Relaxed structures: Ca6ZrSe8

Biaxial strain was applied to Ca6ZrSe8 in the (111) plane. Positive strain is tensile. Indices refer to the conventional cell of the ordered crystal (Fm-3m). The atoms and the rest of the lattice relaxed, so that the only stress is the imposed one.

Ca6ZrSe8 (Fm-3m), -2.4% biaxial strain in the (111) plane, relaxed in r2SCAN:
{"group": "R-3m", "cell": {"a": 8.129, "c": 20.748}, "sites": [["Ca", "9d", 0, 0.5, 0.5], ["Ca", "9e", 0, 0.5, 0], ["Se", "6c", 0, 0, 0.2494], ["Se", "18h", 0.0204, 0.5102, 0.7442], ["Zr", "3a", 0, 0, 0]]}

Ca6ZrSe8 (Fm-3m), -2.4% biaxial strain in the (111) plane, relaxed in PBEsol:
{"group": "R-3m", "cell": {"a": 8.036, "c": 20.538}, "sites": [["Ca", "9d", 0, 0.5, 0.5], ["Ca", "9e", 0, 0.5, 0], ["Se", "6c", 0, 0, 0.2495], ["Se", "18h", 0.0193, 0.5096, 0.7445], ["Zr", "3a", 0, 0, 0]]}

Ca6ZrSe8 (Fm-3m), -1.2% biaxial strain in the (111) plane, relaxed in r2SCAN:
{"group": "R-3m", "cell": {"a": 8.229, "c": 20.575}, "sites": [["Ca", "9d", 0, 0.5, 0.5], ["Ca", "9e", 0, 0.5, 0], ["Se", "6c", 0, 0, 0.2497], ["Se", "18h", 0.0221, 0.511, 0.7441], ["Zr", "3a", 0, 0, 0]]}

Ca6ZrSe8 (Fm-3m), -1.2% biaxial strain in the (111) plane, relaxed in PBEsol:
{"group": "R-3m", "cell": {"a": 8.135, "c": 20.353}, "sites": [["Ca", "9d", 0, 0.5, 0.5], ["Ca", "9e", 0, 0.5, 0], ["Se", "6c", 0, 0, 0.2497], ["Se", "18h", 0.0209, 0.5105, 0.7444], ["Zr", "3a", 0, 0, 0]]}

Ca6ZrSe8 (Fm-3m), +1.2% biaxial strain in the (111) plane, relaxed in r2SCAN:
{"group": "R-3m", "cell": {"a": 8.429, "c": 20.228}, "sites": [["Ca", "9d", 0, 0.5, 0.5], ["Ca", "9e", 0, 0.5, 0], ["Se", "6c", 0, 0, 0.2504], ["Se", "18h", 0.0254, 0.5127, 0.7441], ["Zr", "3a", 0, 0, 0]]}

Ca6ZrSe8 (Fm-3m), +1.2% biaxial strain in the (111) plane, relaxed in PBEsol:
{"group": "R-3m", "cell": {"a": 8.332, "c": 19.982}, "sites": [["Ca", "9d", 0, 0.5, 0.5], ["Ca", "9e", 0, 0.5, 0], ["Se", "6c", 0, 0, 0.2504], ["Se", "18h", 0.0242, 0.5121, 0.7443], ["Zr", "3a", 0, 0, 0]]}

Ca6ZrSe8 (Fm-3m), +2.4% biaxial strain in the (111) plane, relaxed in r2SCAN:
{"group": "R-3m", "cell": {"a": 8.529, "c": 20.054}, "sites": [["Ca", "9d", 0, 0.5, 0.5], ["Ca", "9e", 0, 0.5, 0], ["Se", "6c", 0, 0, 0.2508], ["Se", "18h", 0.0271, 0.5136, 0.7441], ["Zr", "3a", 0, 0, 0]]}

Ca6ZrSe8 (Fm-3m), +2.4% biaxial strain in the (111) plane, relaxed in PBEsol:
{"group": "R-3m", "cell": {"a": 8.431, "c": 19.795}, "sites": [["Ca", "9d", 0, 0.5, 0.5], ["Ca", "9e", 0, 0.5, 0], ["Se", "6c", 0, 0, 0.2508], ["Se", "18h", 0.0259, 0.513, 0.7443], ["Zr", "3a", 0, 0, 0]]}

Ca6ZrSe8 (Fm-3m), +2.4% biaxial strain in the (111) plane, other dimensions held, relaxed in r2SCAN:
{"group": "R-3m", "cell": {"a": 8.529, "c": 20.401}, "sites": [["Ca", "9d", 0, 0.5, 0.5], ["Ca", "9e", 0, 0.5, 0], ["Se", "6c", 0, 0, 0.2505], ["Se", "18h", 0.028, 0.514, 0.7435], ["Zr", "3a", 0, 0, 0]]}

Ca6ZrSe8 (Fm-3m), +2.4% biaxial strain in the (111) plane, other dimensions held, relaxed in PBEsol:
{"group": "R-3m", "cell": {"a": 8.431, "c": 20.168}, "sites": [["Ca", "9d", 0, 0.5, 0.5], ["Ca", "9e", 0, 0.5, 0], ["Se", "6c", 0, 0, 0.2505], ["Se", "18h", 0.0269, 0.5135, 0.7438], ["Zr", "3a", 0, 0, 0]]}
